Relaxed structures from a DFT study of the reaction N-H* + Hf(NEtMe)4 → N-Hf(NEtMe)3* + HNEtMe (first ligand exchange) on α-cristobalite SiO2(101) with 4.9 NH2 per nm²

They can include metastable forms and reference structures, such as a clean host or a free molecule. Learned potentials proposed many of the starting structures, and made any amorphous part.

A slab (C9H47HfN11O56Si32), relaxed in r2SCAN+rVV10 with the first 40 atoms held:
156
Lattice="12.8567 0 0 -2.0524 12.6918 0 0 0 27.5" pbc="T T F"
H 7.08 2.814 6
H 3.353 5.987 6
H -0.375 9.16 6
H 8.755 12.333 6
H 1.73 0.184 6.474
H 10.859 3.357 6.474
H 7.132 6.53 6.474
H 3.405 9.703 6.474
O 5.86 1.102 7.332
O 2.133 4.275 7.332
O 11.262 7.448 7.332
O 7.535 10.621 7.332
Si 6.589 2.542 7.355
Si 2.862 5.715 7.355
Si -0.866 8.888 7.355
Si 8.264 12.061 7.355
Si 2.254 0.295 7.843
O 9.267 0.518 7.773
Si 11.383 3.467 7.843
O 5.539 3.691 7.773
Si 7.656 6.64 7.843
O 1.812 6.864 7.773
Si 3.929 9.813 7.843
O 10.941 10.037 7.773
O 0 2.816 7.898
O 9.129 5.989 7.898
O 5.402 9.162 7.898
O 1.675 12.335 7.898
Si 5.232 0.017 8.345
O 2.383 1.84 8.29
Si 1.505 3.19 8.345
O 11.512 5.013 8.29
Si 10.634 6.363 8.345
O 7.785 8.186 8.29
Si 6.907 9.536 8.345
O 4.058 11.358 8.29
O 7.806 2.577 8.414
O 4.078 5.75 8.414
O 0.351 8.923 8.414
O 9.481 12.096 8.414
Si 9.104 1.719 8.852
O 10.408 2.673 8.865
Si 5.376 4.893 8.85
O 6.682 5.846 8.866
Si 1.649 8.065 8.853
O 2.954 9.019 8.865
Si 10.779 11.238 8.851
O -0.774 12.192 8.865
O 5.27 0.646 9.826
O 1.533 3.821 9.829
O 10.655 7.01 9.817
O 6.94 10.179 9.822
O 8.906 1.154 10.355
O 5.171 4.33 10.352
O 1.446 7.504 10.355
O 10.579 10.675 10.354
Si 4.657 0.418 11.294
O 0.143 2.19 11.349
Si 0.929 3.605 11.305
Si 10.07 6.79 11.297
O 5.562 8.523 11.314
Si 6.332 9.946 11.292
O 1.82 11.696 11.334
O 9.308 5.362 11.355
O 3.634 1.624 11.616
O 9.033 7.98 11.637
O 5.304 11.143 11.635
O -0.082 4.811 11.651
Si 9.461 1.327 11.865
Si 5.736 4.501 11.857
Si 2.005 7.676 11.864
Si -1.722 10.849 11.863
O 10.934 0.686 12.008
O 7.214 3.868 11.981
O 3.484 7.041 11.988
O -0.252 10.201 12.005
O 9.57 2.88 12.305
O 5.835 6.05 12.311
O 11.288 6.849 12.349
O 2.116 9.228 12.308
O -1.608 12.402 12.301
O 5.849 0.445 12.385
Si 12.456 1.089 12.402
O 2.133 3.614 12.387
Si 8.733 4.265 12.395
Si 5.007 7.442 12.385
O 7.525 9.974 12.38
Si 1.271 10.607 12.4
Si 3.44 2.739 12.78
Si -0.298 5.939 12.809
Si 8.83 9.105 12.793
Si 5.105 12.268 12.793
O 8.46 0.539 12.869
O 4.747 3.696 12.861
O 1.021 6.888 12.88
O 10.13 10.071 12.87
N 5.246 8.115 13.936
N -0.165 1.729 13.972
N 8.939 4.904 13.967
N 1.498 11.267 13.959
H -0.361 2.714 14.122
H 8.79 5.902 14.099
H 5.065 9.109 14.058
H 1.317 12.26 14.083
N 3.198 1.981 14.29
H 11.269 4.922 14.318
N -0.619 5.261 14.325
N 8.585 8.353 14.306
N 4.858 11.52 14.306
H 3.112 6.063 14.399
H 2.23 1.865 14.571
H 7.607 8.23 14.551
H 3.883 11.41 14.567
H 8.544 4.393 14.743
H 4.902 7.602 14.734
H 11.45 7.973 14.688
H 1.142 10.747 14.749
H 12.359 1.191 14.759
H 2.427 4.571 14.985
H 3.793 2.215 15.068
H 9.122 8.673 15.097
H -1.062 9.637 15.135
H 5.418 11.813 15.09
H 0.211 8.414 15.241
H 4.877 4.582 15.267
C 2.923 5.495 15.321
C -0.859 8.596 15.396
H 2.747 8.15 15.697
C 4.252 5.129 15.976
Hf 0.095 5.552 16.237
N 2 6.231 16.179
H 4.809 6.017 16.286
H 10.962 2.634 16.488
H 10.654 4.367 16.647
C 2.493 7.533 16.575
H 2.349 3.025 16.835
C -1.277 8.31 16.828
H 4.1 4.517 16.868
H 10.495 8.493 16.933
C 11.188 3.52 17.103
N -0.242 3.784 17.192
H 3.39 7.472 17.206
H 1.731 8.062 17.151
H 0.255 1.752 17.281
N -0.968 6.963 17.265
H -0.796 9.036 17.508
C 0.465 2.693 17.818
C 1.96 2.928 17.851
H 10.737 3.366 18.094
H 2.476 2.099 18.337
H 2.198 3.849 18.387
C 11.36 6.72 18.594
H 10.264 6.823 18.622
H 0.088 2.54 18.843
H 11.614 5.715 18.936
H -1.088 7.434 19.324

A slab (C9H47HfN11O56Si32), relaxed in r2SCAN+rVV10 with the first 40 atoms held:
156
Lattice="12.8567 0 0 -2.0524 12.6918 0 0 0 27.5" pbc="T T F"
H 7.08 2.814 6
H 3.353 5.987 6
H -0.375 9.16 6
H 8.755 12.333 6
H 1.73 0.184 6.474
H 10.859 3.357 6.474
H 7.132 6.53 6.474
H 3.405 9.703 6.474
O 5.86 1.102 7.332
O 2.133 4.275 7.332
O 11.262 7.448 7.332
O 7.535 10.621 7.332
Si 6.589 2.542 7.355
Si 2.862 5.715 7.355
Si -0.866 8.888 7.355
Si 8.264 12.061 7.355
Si 2.254 0.294 7.843
O 9.266 0.518 7.774
Si 11.383 3.467 7.843
O 5.539 3.691 7.774
Si 7.656 6.64 7.843
O 1.812 6.864 7.774
Si 3.929 9.813 7.843
O 10.942 10.037 7.774
O 0 2.816 7.898
O 9.129 5.989 7.898
O 5.402 9.162 7.898
O 1.675 12.335 7.898
Si 5.232 0.017 8.345
O 2.383 1.84 8.29
Si 1.505 3.19 8.345
O 11.512 5.013 8.29
Si 10.634 6.363 8.345
O 7.785 8.186 8.29
Si 6.907 9.536 8.345
O 4.058 11.358 8.29
O 7.806 2.577 8.414
O 4.078 5.75 8.414
O 0.351 8.923 8.414
O 9.48 12.096 8.414
Si 9.104 1.722 8.848
O 10.409 2.672 8.867
Si 5.377 4.893 8.853
O 6.682 5.847 8.865
Si 1.647 8.065 8.852
O 2.954 9.017 8.865
Si 10.778 11.237 8.854
O -0.774 12.191 8.865
O 5.253 0.644 9.83
O 1.544 3.816 9.828
O 10.695 7 9.824
O 6.927 10.164 9.826
O 1.427 7.498 10.346
O 8.882 1.178 10.353
O 5.196 4.332 10.36
O 10.567 10.675 10.354
Si 4.636 0.425 11.302
O 0.144 2.168 11.325
Si 0.913 3.593 11.291
O 9.254 5.366 11.276
Si 10.053 6.783 11.279
O 5.496 8.554 11.347
Si 6.303 9.957 11.294
O 1.8 11.701 11.344
O 3.623 1.64 11.632
O -0.115 4.795 11.599
O 9.045 7.997 11.592
O 5.308 11.188 11.611
Si 9.443 1.349 11.857
Si 5.709 4.529 11.882
Si 1.954 7.659 11.868
Si -1.749 10.835 11.873
O 10.909 0.699 11.979
O 3.431 7.017 12.001
O -0.274 10.201 12.008
O 7.19 3.904 12.078
O 9.565 2.914 12.293
O 5.808 6.084 12.311
O 2.079 9.213 12.307
O -1.646 12.39 12.316
O 5.828 0.454 12.394
Si 12.434 1.085 12.388
O 2.095 3.618 12.396
Si 8.732 4.297 12.364
O 11.191 6.744 12.425
Si 4.941 7.456 12.403
O 7.497 9.973 12.38
Si 1.251 10.602 12.403
Si 3.412 2.756 12.795
Si -0.345 5.866 12.809
Si 8.794 9.089 12.782
Si 5.095 12.289 12.786
O 8.44 0.579 12.867
O 4.708 3.731 12.872
O 0.94 6.872 12.851
O 10.109 10.04 12.869
N -0.229 1.753 13.949
N 8.961 5.049 13.935
H 8.692 6.037 13.875
H 12.382 2.736 14.049
N 5.135 8.113 13.967
N 1.485 11.258 13.961
H 4.963 9.109 14.078
H 1.287 12.246 14.096
N 3.175 2.009 14.309
N -0.599 5.108 14.298
N 8.436 8.36 14.257
N 4.856 11.529 14.291
H 7.458 8.225 14.485
H 2.207 1.921 14.596
H 8.341 4.641 14.633
H -1.143 8.282 14.628
H 3.894 11.456 14.6
H 12.256 1.228 14.729
H 9.336 2.533 14.655
H 4.732 7.608 14.743
H 0.297 4.959 14.759
H 1.155 10.727 14.753
H 9.081 7.892 14.882
H 7.126 1.569 15.113
H 3.765 2.277 15.081
H 5.492 11.702 15.053
H 7.011 3.307 15.379
C 7.482 2.387 15.742
C 9.011 2.476 15.695
C -0.871 8.35 15.684
Hf 10.791 5.163 15.808
H -0.384 9.315 15.838
H -0.143 7.564 15.904
H 9.421 1.526 16.081
H 1.811 4.277 16.216
H 10.073 9.071 16.34
N 9.577 3.593 16.433
H -0.364 3.033 16.477
N 10.073 6.973 16.471
C 10.767 8.251 16.582
H 7.122 2.215 16.758
H 8.176 7.752 17.016
H 2 2.781 17.14
C 1.539 3.771 17.147
C 0.023 3.654 17.297
N -0.688 4.92 17.298
H 8.368 6.007 17.256
C 8.886 6.968 17.316
H 11.065 8.413 17.631
C 9.405 3.422 17.867
H 1.975 4.334 17.974
H 9.808 2.456 18.211
H -0.2 3.097 18.223
H 8.35 3.461 18.172
H 9.928 4.209 18.414
H 9.139 7.148 18.372
C -0.425 5.708 18.479
H 0.602 6.1 18.518
H 11.756 6.562 18.52
H -0.575 5.116 19.397

A slab (C9H47HfN11O56Si32), relaxed in r2SCAN+rVV10 with the first 40 atoms held:
156
Lattice="12.8567 0 0 -2.0524 12.6918 0 0 0 27.5" pbc="T T F"
H 7.08 2.814 6
H 3.353 5.987 6
H -0.375 9.16 6
H 8.755 12.333 6
H 1.73 0.184 6.474
H 10.859 3.357 6.474
H 7.132 6.53 6.474
H 3.405 9.703 6.474
O 5.86 1.102 7.332
O 2.133 4.275 7.332
O 11.262 7.448 7.332
O 7.535 10.621 7.332
Si 6.589 2.542 7.355
Si 2.862 5.715 7.355
Si -0.866 8.888 7.355
Si 8.264 12.061 7.355
Si 2.254 0.295 7.843
O 9.267 0.518 7.773
Si 11.383 3.467 7.843
O 5.539 3.691 7.773
Si 7.656 6.64 7.843
O 1.812 6.864 7.773
Si 3.929 9.813 7.843
O 10.941 10.037 7.773
O 0 2.816 7.898
O 9.129 5.989 7.898
O 5.402 9.162 7.898
O 1.675 12.335 7.898
Si 5.232 0.017 8.345
O 2.383 1.84 8.29
Si 1.505 3.19 8.345
O 11.512 5.013 8.29
Si 10.634 6.363 8.345
O 7.785 8.186 8.29
Si 6.907 9.536 8.345
O 4.058 11.358 8.29
O 7.806 2.577 8.414
O 4.078 5.75 8.414
O 0.351 8.923 8.414
O 9.481 12.096 8.414
Si 10.778 11.238 8.85
Si 9.103 1.719 8.852
O 10.408 2.673 8.865
Si 5.376 4.893 8.851
O 6.681 5.845 8.866
Si 1.649 8.065 8.853
O 2.954 9.019 8.865
O -0.774 12.192 8.865
O 5.277 0.651 9.823
O 1.52 3.829 9.828
O 10.67 7.002 9.819
O 6.941 10.178 9.822
O 10.573 10.664 10.346
O 8.902 1.154 10.353
O 5.173 4.33 10.353
O 1.449 7.503 10.356
Si 4.662 0.422 11.29
O 0.131 2.196 11.338
Si 0.921 3.61 11.308
Si 10.07 6.792 11.294
O 5.556 8.529 11.315
Si 6.334 9.948 11.293
O 1.822 11.702 11.319
O 9.302 5.368 11.353
O 3.643 1.631 11.612
O 9.038 7.993 11.607
O 5.31 11.148 11.635
O -0.083 4.812 11.687
Si 9.461 1.327 11.862
Si 5.734 4.502 11.861
Si 2.003 7.682 11.866
Si -1.718 10.84 11.852
O 10.933 0.683 11.997
O 7.212 3.869 11.987
O 3.481 7.047 12.001
O -0.246 10.198 11.981
O 9.572 2.883 12.295
O 5.836 6.054 12.305
O 2.122 9.237 12.301
O -1.603 12.398 12.274
O 5.851 0.446 12.384
Si 12.459 1.081 12.384
O 2.13 3.608 12.385
Si 8.734 4.266 12.393
O 11.275 6.851 12.364
Si 5.01 7.445 12.387
O 7.528 9.973 12.381
Si 1.272 10.613 12.386
Si 3.441 2.739 12.78
Si -0.308 5.955 12.833
Si 8.837 9.102 12.778
Si 5.108 12.271 12.793
O 8.462 0.544 12.871
O 4.742 3.705 12.868
O 1.013 6.903 12.884
O 10.141 10.064 12.867
N 5.264 8.113 13.938
N 1.489 11.283 13.94
N -0.146 1.7 13.956
N 8.947 4.905 13.965
H -0.397 2.665 14.143
H 8.781 5.902 14.09
H 5.079 9.104 14.072
H 1.285 12.272 14.064
N 3.189 1.98 14.286
N 8.594 8.331 14.278
N 4.857 11.52 14.305
H 11.239 4.991 14.361
N -0.637 5.297 14.362
H 3.139 6.241 14.376
H 2.222 1.892 14.578
H 7.624 8.24 14.561
H 3.882 11.413 14.564
H 12.449 1.119 14.74
H 8.548 4.393 14.739
H 2.431 4.683 14.717
H 4.958 7.589 14.745
H 1.173 10.755 14.739
H 2.685 8.511 15.004
H 3.803 2.18 15.059
H 9.188 8.567 15.056
H 5.42 11.808 15.09
C 2.917 5.546 15.191
H 3.865 5.182 15.617
H 11.326 7.843 16.02
C 2.301 8.585 16.023
H 1.219 8.738 15.962
Hf 0.209 5.326 16.239
N 2.055 6.122 16.207
H 11.495 2.059 16.533
H 2.753 9.464 16.492
H 10.949 3.73 16.67
H 2.868 3.364 16.835
C 2.583 7.32 16.831
H 9.283 6.756 16.926
H 1.08 1.584 16.997
H 3.668 7.207 16.985
C 11.634 2.988 17.106
N 0.149 3.463 17.083
C 11.227 7.7 17.103
H 9.213 8.506 17.206
N -0.837 6.543 17.485
C 9.747 7.587 17.461
C 1.059 2.487 17.634
H -1.215 8.604 17.58
C 2.469 3.025 17.793
H 2.14 7.426 17.826
H 11.284 2.798 18.132
H 3.131 2.253 18.188
H 2.486 3.878 18.474
H 9.607 7.427 18.531
H 0.688 2.147 18.615
C -0.75 6.354 18.922
H -0.053 5.544 19.153
H 11.147 6.092 19.385
H -0.381 7.263 19.42
